Relaxed structures: P63/mmc TaS2(0001) on P6/mmm ZrB2(0001)

12 cells of TaS2(0001) on 13 of ZrB2(0001), with [01-10] along [7-5-20]; the film is strained by −0.9% and −0.9% in the plane and +0.8% along its normal. The learned potential PET-MAD placed the film on the substrate, for up to three pairs of terminations. DFT then relaxed up to 6 Å on each side of the interface, with the rest of the substrate held and the rest of the film rigid, and the same atoms of each slab alone.

The interface (104 B, 48 S, 24 Ta and 52 Zr atoms), relaxed in r2SCAN+rVV10:
228
Lattice="-3.1646 10.9624 0 -7.9114 -8.2218 0 0 0 38.4" pbc="T T F"
B -7.909 -6.397 7.406
B -7.912 -4.57 7.406
B -4.747 -4.57 7.406
B -6.327 -3.656 7.406
B -9.494 -1.83 7.406
B -6.33 -1.83 7.406
B -3.165 -1.83 7.406
B -7.909 -0.916 7.406
B -4.745 -0.916 7.406
B -1.58 -0.916 7.406
B -7.912 0.911 7.406
B -4.747 0.911 7.406
B -1.583 0.911 7.406
B -9.492 1.825 7.406
B -6.327 1.825 7.406
B -3.162 1.825 7.406
B -9.494 3.652 7.406
B -6.33 3.652 7.406
B -3.165 3.652 7.406
B -7.909 4.566 7.406
B -4.745 4.566 7.406
B -1.58 4.566 7.406
B -4.747 6.392 7.406
B -6.327 7.306 7.406
B -3.162 7.306 7.406
B -3.165 9.133 7.406
Zr -6.33 -5.483 9.04
Zr -7.912 -2.743 9.04
Zr -4.747 -2.743 9.04
Zr -9.494 -0.002 9.04
Zr -6.33 -0.002 9.04
Zr -3.165 -0.002 9.04
Zr -0.001 -0.002 9.04
Zr -7.912 2.739 9.04
Zr -4.747 2.739 9.04
Zr -1.583 2.739 9.04
Zr -6.33 5.479 9.04
Zr -3.165 5.479 9.04
Zr -4.747 8.22 9.04
B -7.912 -6.396 10.828
B -7.911 -4.568 10.828
B -4.747 -4.569 10.828
B -6.329 -3.655 10.828
B -9.494 -1.828 10.828
B -6.329 -1.828 10.828
B -3.165 -1.828 10.828
B -7.912 -0.915 10.828
B -4.747 -0.915 10.828
B -1.582 -0.915 10.828
B -7.911 0.913 10.828
B -4.747 0.913 10.828
B -1.582 0.913 10.828
B -9.494 1.826 10.828
B -6.329 1.826 10.828
B -3.165 1.826 10.828
B -9.494 3.653 10.828
B -6.329 3.653 10.828
B -3.165 3.653 10.828
B -7.912 4.566 10.828
B -4.747 4.566 10.828
B -1.582 4.566 10.828
B -4.747 6.394 10.828
B -6.329 7.307 10.828
B -3.165 7.307 10.828
B -3.165 9.135 10.828
Zr -6.329 -5.481 12.592
Zr -7.911 -2.741 12.592
Zr -4.747 -2.741 12.592
Zr -9.494 0 12.592
Zr -6.329 0 12.592
Zr -3.165 0 12.592
Zr 0 0 12.592
Zr -7.911 2.741 12.592
Zr -4.747 2.741 12.592
Zr -1.582 2.741 12.592
Zr -6.329 5.481 12.592
Zr -3.165 5.481 12.592
Zr -4.747 8.222 12.592
B -7.911 -6.395 14.366
B -7.911 -4.568 14.366
B -4.747 -4.568 14.366
B -6.329 -3.654 14.366
B -9.494 -1.827 14.366
B -6.329 -1.827 14.366
B -3.165 -1.827 14.366
B -7.911 -0.913 14.366
B -4.747 -0.913 14.366
B -1.582 -0.913 14.366
B -7.911 0.914 14.366
B -4.747 0.914 14.366
B -1.582 0.914 14.366
B -9.494 1.827 14.366
B -6.329 1.827 14.366
B -3.165 1.827 14.366
B -9.494 3.654 14.366
B -6.329 3.654 14.366
B -3.165 3.654 14.366
B -7.911 4.568 14.366
B -4.747 4.568 14.366
B -1.582 4.568 14.366
B -4.747 6.395 14.366
B -6.329 7.308 14.366
B -3.165 7.308 14.366
B -3.165 9.135 14.366
Zr -7.904 -8.215 16.136
Zr -6.337 -5.476 16.136
Zr -7.914 -2.747 16.136
Zr -4.75 -2.732 16.13
Zr -9.486 -0.001 16.129
Zr -6.329 -0.001 16.138
Zr -3.159 0.001 16.136
Zr -7.915 2.745 16.134
Zr -4.751 2.734 16.13
Zr -1.581 2.731 16.137
Zr -6.338 5.486 16.121
Zr -3.164 5.471 16.122
Zr -4.738 8.227 16.121
B -7.912 -6.394 17.938
B -7.93 -4.582 17.926
B -4.769 -4.547 17.904
B -6.34 -3.639 17.914
B -9.494 -1.846 17.895
B -6.335 -1.825 17.917
B -3.147 -1.817 17.892
B -7.901 -0.918 17.907
B -4.745 -0.902 17.907
B -1.55 -0.906 17.913
B -7.907 0.917 17.914
B -4.745 0.905 17.915
B -1.561 0.907 17.929
B -9.475 1.831 17.914
B -6.339 1.821 17.905
B -3.172 1.812 17.916
B -3.174 3.624 17.907
B -9.498 3.675 17.926
B -6.345 3.66 17.892
B -1.593 4.538 17.91
B -7.931 4.593 17.909
B -4.764 4.555 17.883
B -4.746 6.395 17.873
B -6.325 7.33 17.884
B -3.144 7.298 17.885
B -3.135 9.143 17.907
Zr -7.971 -2.755 19.619
Zr -4.736 -2.71 19.603
Zr -9.464 -0.014 19.605
Zr -3.121 -0.043 19.625
Zr -4.785 2.717 19.604
Zr -7.891 2.801 19.621
Zr -6.329 5.515 19.554
Zr -3.203 5.458 19.566
Zr -4.707 8.208 19.557
Zr -6.364 -5.397 19.695
Zr -6.328 0.002 19.666
Zr -10.979 2.731 19.709
Zr -1.639 2.669 19.703
S -8.312 -4.501 21.709
S -7.689 -1.278 21.72
S -4.531 -0.5 21.73
S -1.427 0.554 21.706
S -6.771 1.842 21.725
S -9.241 3.99 21.711
S -5.25 -3.778 21.818
S -10.163 0.974 21.815
S -3.578 2.864 21.81
S -2.895 6.035 21.948
S -5.351 8.216 21.947
S -6.014 5 21.95
Ta -6.582 -5.082 23.392
Ta -8.923 -2.707 23.416
Ta -5.829 -1.851 23.368
Ta -2.674 -0.862 23.421
Ta -8.201 0.517 23.372
Ta -4.958 1.391 23.37
Ta -1.788 2.348 23.388
Ta -10.616 2.784 23.39
Ta -7.392 3.624 23.427
Ta -4.169 4.594 23.499
Ta -6.617 6.825 23.503
Ta -3.461 7.828 23.5
S -8.397 -4.533 24.946
S -7.638 -1.304 24.917
S -4.536 -0.45 24.917
S -1.356 0.507 24.947
S -6.821 1.806 24.919
S -5.333 -3.649 24.962
S -10.01 0.985 24.962
S -3.65 2.723 24.958
S -9.241 4.081 24.95
S -6.073 4.984 25.017
S -2.846 5.981 25.013
S -5.327 8.279 25.015
S -7.918 -6.376 27.925
S -7.127 -3.178 27.925
S -3.963 -2.265 27.925
S -9.501 -0.894 27.925
S -6.336 0.019 27.925
S -3.171 0.933 27.925
S -8.71 2.303 27.925
S -5.545 3.217 27.925
S -2.38 4.13 27.925
S -7.918 5.5 27.925
S -4.754 6.414 27.925
S -3.963 9.611 27.925
Ta -6.602 -5.006 29.479
Ta -8.975 -2.723 29.479
Ta -5.811 -1.809 29.479
Ta -2.646 -0.896 29.479
Ta -8.184 0.475 29.479
Ta -5.019 1.388 29.479
Ta -1.855 2.302 29.479
Ta -10.557 2.759 29.479
Ta -7.393 3.672 29.479
Ta -4.228 4.586 29.479
Ta -6.602 6.869 29.479
Ta -3.437 7.783 29.479
S -7.922 -6.379 31.048
S -7.13 -3.181 31.048
S -3.966 -2.268 31.048
S -9.504 -0.898 31.048
S -6.339 0.016 31.048
S -3.175 0.93 31.048
S -8.713 2.3 31.048
S -5.548 3.213 31.048
S -2.384 4.127 31.048
S -7.921 5.497 31.048
S -4.757 6.411 31.048
S -3.966 9.608 31.048

The strained slab of P63/mmc TaS2(0001) alone (48 S and 24 Ta atoms), relaxed in r2SCAN+rVV10:
72
Lattice="-3.1646 10.9624 0 -7.9114 -8.2218 0 0 0 22.4" pbc="T T F"
S -8.441 -4.546 6.593
S -5.276 -3.631 6.594
S -7.65 -1.348 6.593
S -4.485 -0.435 6.594
S -1.321 0.48 6.594
S -10.023 0.936 6.594
S -6.859 1.85 6.593
S -3.695 2.763 6.594
S -9.232 4.135 6.594
S -6.068 5.047 6.594
S -2.903 5.961 6.594
S -5.277 8.245 6.593
Ta -6.595 -5 8.159
Ta -8.967 -2.719 8.159
Ta -5.805 -1.804 8.159
Ta -2.638 -0.891 8.159
Ta -8.176 0.48 8.159
Ta -5.013 1.393 8.159
Ta -1.848 2.308 8.159
Ta -10.55 2.762 8.159
Ta -7.386 3.676 8.159
Ta -4.221 4.591 8.159
Ta -6.593 6.874 8.159
Ta -3.432 7.788 8.159
S -8.445 -4.545 9.717
S -5.279 -3.63 9.716
S -7.654 -1.347 9.716
S -4.489 -0.434 9.715
S -1.324 0.481 9.716
S -10.027 0.937 9.716
S -6.862 1.851 9.716
S -3.699 2.764 9.716
S -9.236 4.135 9.715
S -6.072 5.048 9.716
S -2.906 5.962 9.716
S -5.281 8.246 9.716
S -7.926 -6.368 12.687
S -7.135 -3.171 12.687
S -3.971 -2.257 12.687
S -9.509 -0.887 12.687
S -6.344 0.027 12.687
S -3.18 0.94 12.687
S -8.717 2.311 12.687
S -5.553 3.224 12.687
S -2.388 4.138 12.687
S -7.926 5.508 12.687
S -4.762 6.421 12.687
S -3.971 9.619 12.687
Ta -6.61 -4.999 14.241
Ta -8.983 -2.715 14.241
Ta -5.819 -1.802 14.241
Ta -2.654 -0.888 14.241
Ta -8.192 0.482 14.241
Ta -5.027 1.396 14.241
Ta -1.863 2.309 14.241
Ta -10.565 2.766 14.241
Ta -7.401 3.68 14.241
Ta -4.236 4.593 14.241
Ta -6.61 6.877 14.241
Ta -3.445 7.79 14.241
S -7.93 -6.371 15.81
S -7.138 -3.174 15.81
S -3.974 -2.26 15.81
S -9.512 -0.89 15.81
S -6.347 0.023 15.81
S -3.183 0.937 15.81
S -8.721 2.307 15.81
S -5.556 3.221 15.81
S -2.392 4.134 15.81
S -7.929 5.505 15.81
S -4.765 6.418 15.81
S -3.974 9.616 15.81
